Relaxed surfaces of PtRu3 (P-3m1)

Miller indices refer to the conventional cell with roughly a = 2.7 Å, c = 35.0 Å. A slab's termination, or an adsorbate's site, needn't be the most stable one. Unless it was free, the lattice is the bulk crystal's, which may come from another functional.

A (0001) slab with H added as an adsorbate (HPt16Ru48), relaxed in RPBE with the first 56 atoms held:
65
Lattice="5.5033 0 0 -2.7516 4.766 0 0 0 47.2728" pbc="T T F"
Pt 0 1.589 5.947
Pt 2.752 1.589 5.947
Pt -1.376 3.972 5.947
Pt 1.376 3.972 5.947
Ru 1.376 0.794 8.243
Ru 4.127 0.794 8.243
Ru 0 3.177 8.243
Ru 2.752 3.177 8.243
Ru 0 1.589 10.326
Ru 2.752 1.589 10.326
Ru -1.376 3.972 10.326
Ru 1.376 3.972 10.326
Ru 1.376 0.794 12.486
Ru 4.127 0.794 12.486
Ru 0 3.177 12.486
Ru 2.752 3.177 12.486
Ru 0 1.589 14.596
Ru 2.752 1.589 14.596
Ru -1.376 3.972 14.596
Ru 1.376 3.972 14.596
Pt 1.376 0.794 16.898
Pt 4.127 0.794 16.898
Pt 0 3.177 16.898
Pt 2.752 3.177 16.898
Ru 0 1.589 19.205
Ru 2.752 1.589 19.205
Ru -1.376 3.972 19.205
Ru 1.376 3.972 19.205
Ru 1.376 0.794 21.308
Ru 4.127 0.794 21.308
Ru 0 3.177 21.308
Ru 2.752 3.177 21.308
Ru 0 1.589 23.465
Ru 2.752 1.589 23.465
Ru -1.376 3.972 23.465
Ru 1.376 3.972 23.465
Ru 1.376 0.794 25.568
Ru 4.127 0.794 25.568
Ru 0 3.177 25.568
Ru 2.752 3.177 25.568
Pt 0 1.589 27.875
Pt 2.752 1.589 27.875
Pt -1.376 3.972 27.875
Pt 1.376 3.972 27.875
Ru 1.376 0.794 30.177
Ru 4.127 0.794 30.177
Ru 0 3.177 30.177
Ru 2.752 3.177 30.177
Ru 0 1.589 32.287
Ru 2.752 1.589 32.287
Ru -1.376 3.972 32.287
Ru 1.376 3.972 32.287
Ru 1.376 0.794 34.447
Ru 4.127 0.794 34.447
Ru 0 3.177 34.447
Ru 2.752 3.177 34.447
Ru -0.034 1.608 36.528
Ru 2.785 1.608 36.528
Ru -1.376 3.933 36.528
Ru 1.376 3.972 36.524
Pt 4.127 0.796 38.827
Pt -0.002 3.176 38.827
Pt 2.753 3.176 38.827
Pt 1.376 0.794 38.869
H 1.376 0.794 40.443

A (0001) slab with H added as an adsorbate (HPt16Ru48), relaxed in RPBE with the first 56 atoms held:
65
Lattice="5.5033 0 0 -2.7516 4.766 0 0 0 47.2728" pbc="T T F"
Pt 0 1.589 5.947
Pt 2.752 1.589 5.947
Pt -1.376 3.972 5.947
Pt 1.376 3.972 5.947
Ru 1.376 0.794 8.243
Ru 4.127 0.794 8.243
Ru 0 3.177 8.243
Ru 2.752 3.177 8.243
Ru 0 1.589 10.326
Ru 2.752 1.589 10.326
Ru -1.376 3.972 10.326
Ru 1.376 3.972 10.326
Ru 1.376 0.794 12.486
Ru 4.127 0.794 12.486
Ru 0 3.177 12.486
Ru 2.752 3.177 12.486
Ru 0 1.589 14.596
Ru 2.752 1.589 14.596
Ru -1.376 3.972 14.596
Ru 1.376 3.972 14.596
Pt 1.376 0.794 16.898
Pt 4.127 0.794 16.898
Pt 0 3.177 16.898
Pt 2.752 3.177 16.898
Ru 0 1.589 19.205
Ru 2.752 1.589 19.205
Ru -1.376 3.972 19.205
Ru 1.376 3.972 19.205
Ru 1.376 0.794 21.308
Ru 4.127 0.794 21.308
Ru 0 3.177 21.308
Ru 2.752 3.177 21.308
Ru 0 1.589 23.465
Ru 2.752 1.589 23.465
Ru -1.376 3.972 23.465
Ru 1.376 3.972 23.465
Ru 1.376 0.794 25.568
Ru 4.127 0.794 25.568
Ru 0 3.177 25.568
Ru 2.752 3.177 25.568
Pt 0 1.589 27.875
Pt 2.752 1.589 27.875
Pt -1.376 3.972 27.875
Pt 1.376 3.972 27.875
Ru 1.376 0.794 30.177
Ru 4.127 0.794 30.177
Ru 0 3.177 30.177
Ru 2.752 3.177 30.177
Ru 0 1.589 32.287
Ru 2.752 1.589 32.287
Ru -1.376 3.972 32.287
Ru 1.376 3.972 32.287
Ru 1.376 0.794 34.447
Ru 4.127 0.794 34.447
Ru 0 3.177 34.447
Ru 2.752 3.177 34.447
Ru 0 1.594 36.522
Ru 2.752 1.589 36.539
Ru -1.371 3.969 36.522
Ru 1.371 3.969 36.522
Pt 0 3.177 38.82
Pt 1.395 0.805 38.858
Pt 4.109 0.805 38.858
Pt 2.752 3.156 38.858
H 0 0 39.817

A (0001) slab with H added as an adsorbate (HPt16Ru48), relaxed in RPBE with the first 56 atoms held:
65
Lattice="5.5033 0 0 -2.7516 4.766 0 0 0 47.2728" pbc="T T F"
Pt 0 1.589 5.947
Pt 2.752 1.589 5.947
Pt -1.376 3.972 5.947
Pt 1.376 3.972 5.947
Ru 1.376 0.794 8.243
Ru 4.127 0.794 8.243
Ru 0 3.177 8.243
Ru 2.752 3.177 8.243
Ru 0 1.589 10.326
Ru 2.752 1.589 10.326
Ru -1.376 3.972 10.326
Ru 1.376 3.972 10.326
Ru 1.376 0.794 12.486
Ru 4.127 0.794 12.486
Ru 0 3.177 12.486
Ru 2.752 3.177 12.486
Ru 0 1.589 14.596
Ru 2.752 1.589 14.596
Ru -1.376 3.972 14.596
Ru 1.376 3.972 14.596
Pt 1.376 0.794 16.898
Pt 4.127 0.794 16.898
Pt 0 3.177 16.898
Pt 2.752 3.177 16.898
Ru 0 1.589 19.205
Ru 2.752 1.589 19.205
Ru -1.376 3.972 19.205
Ru 1.376 3.972 19.205
Ru 1.376 0.794 21.308
Ru 4.127 0.794 21.308
Ru 0 3.177 21.308
Ru 2.752 3.177 21.308
Ru 0 1.589 23.465
Ru 2.752 1.589 23.465
Ru -1.376 3.972 23.465
Ru 1.376 3.972 23.465
Ru 1.376 0.794 25.568
Ru 4.127 0.794 25.568
Ru 0 3.177 25.568
Ru 2.752 3.177 25.568
Pt 0 1.589 27.875
Pt 2.752 1.589 27.875
Pt -1.376 3.972 27.875
Pt 1.376 3.972 27.875
Ru 1.376 0.794 30.177
Ru 4.127 0.794 30.177
Ru 0 3.177 30.177
Ru 2.752 3.177 30.177
Ru 0 1.589 32.287
Ru 2.752 1.589 32.287
Ru -1.376 3.972 32.287
Ru 1.376 3.972 32.287
Ru 1.376 0.794 34.447
Ru 4.127 0.794 34.447
Ru 0 3.177 34.447
Ru 2.752 3.177 34.447
Ru 0 1.589 36.522
Ru 2.752 1.591 36.526
Ru -1.378 3.971 36.526
Ru 1.378 3.971 36.526
Pt 2.752 3.177 38.804
Pt 1.397 0.782 38.87
Pt 4.106 0.782 38.87
Pt 0 3.202 38.87
H 0 1.589 39.806
